Relaxed point defects in TbFeSi (P4/nmm)

Each is one defect in a periodic cell, named by the atoms that it adds and removes. Nearby atoms may have rearranged, and its site needn't be the most stable one. Unless it was free, the lattice is the bulk crystal's, which may come from another functional.

One Fe vacancy (Fe15Si16Tb16, net moment 2.5 μB), relaxed in r2SCAN+rVV10:
47
Lattice="0.0566 -8.1173 -6.5675 -8.1173 0.0566 -6.5675 16.3478 -16.3478 -13.135" pbc="T T T"
Tb 8.282 -22.457 -24.315
Tb 6.226 -20.366 -21.906
Si 4.157 -18.311 -21.077
Si 12.288 -22.433 -20.931
Si 8.218 -18.394 -20.882
Fe 6.092 -18.43 -19.703
Fe 4.043 -16.357 -19.706
Si 10.263 -20.408 -18.474
Si 6.128 -16.304 -18.523
Si 2.102 -16.278 -18.301
Tb 8.236 -18.243 -17.748
Tb 12.339 -18.336 -17.616
Tb 4.122 -14.246 -17.616
Tb 0.1 -14.22 -17.454
Tb 6.216 -16.278 -15.383
Tb 10.245 -16.304 -15.383
Tb 2.118 -12.16 -15.339
Tb -1.932 -12.126 -15.222
Si 8.187 -14.302 -14.536
Si 4.186 -14.215 -14.509
Si 0.1 -10.106 -14.536
Si -3.944 -10.093 -14.364
Fe 10.122 -14.4 -13.135
Fe 6.197 -14.258 -13.135
Fe 8.108 -12.361 -13.132
Fe 4.144 -12.204 -13.135
Fe 0.179 -12.047 -13.132
Fe 2.09 -10.151 -13.135
Fe -1.835 -10.009 -13.135
Si -5.958 -8.048 -11.955
Si 2.132 -12.161 -11.761
Si 6.155 -12.247 -11.761
Si -1.932 -8.074 -11.734
Tb 4.1 -10.178 -10.932
Tb 0.07 -10.132 -10.887
Tb -3.986 -6.056 -10.932
Tb -6.072 -4.052 -8.654
Tb -1.895 -8.112 -8.522
Tb 2.008 -8.123 -8.522
Si 0.069 -6.014 -7.747
Fe 8.174 -8.174 -6.568
Fe 4.244 -8.051 -6.571
Fe -2.023 -6.038 -6.568
Fe 2.195 -5.979 -6.568
Fe -4.03 -4.03 -6.568
Fe -6.038 -2.023 -6.568
Si -1.975 -4.001 -5.339
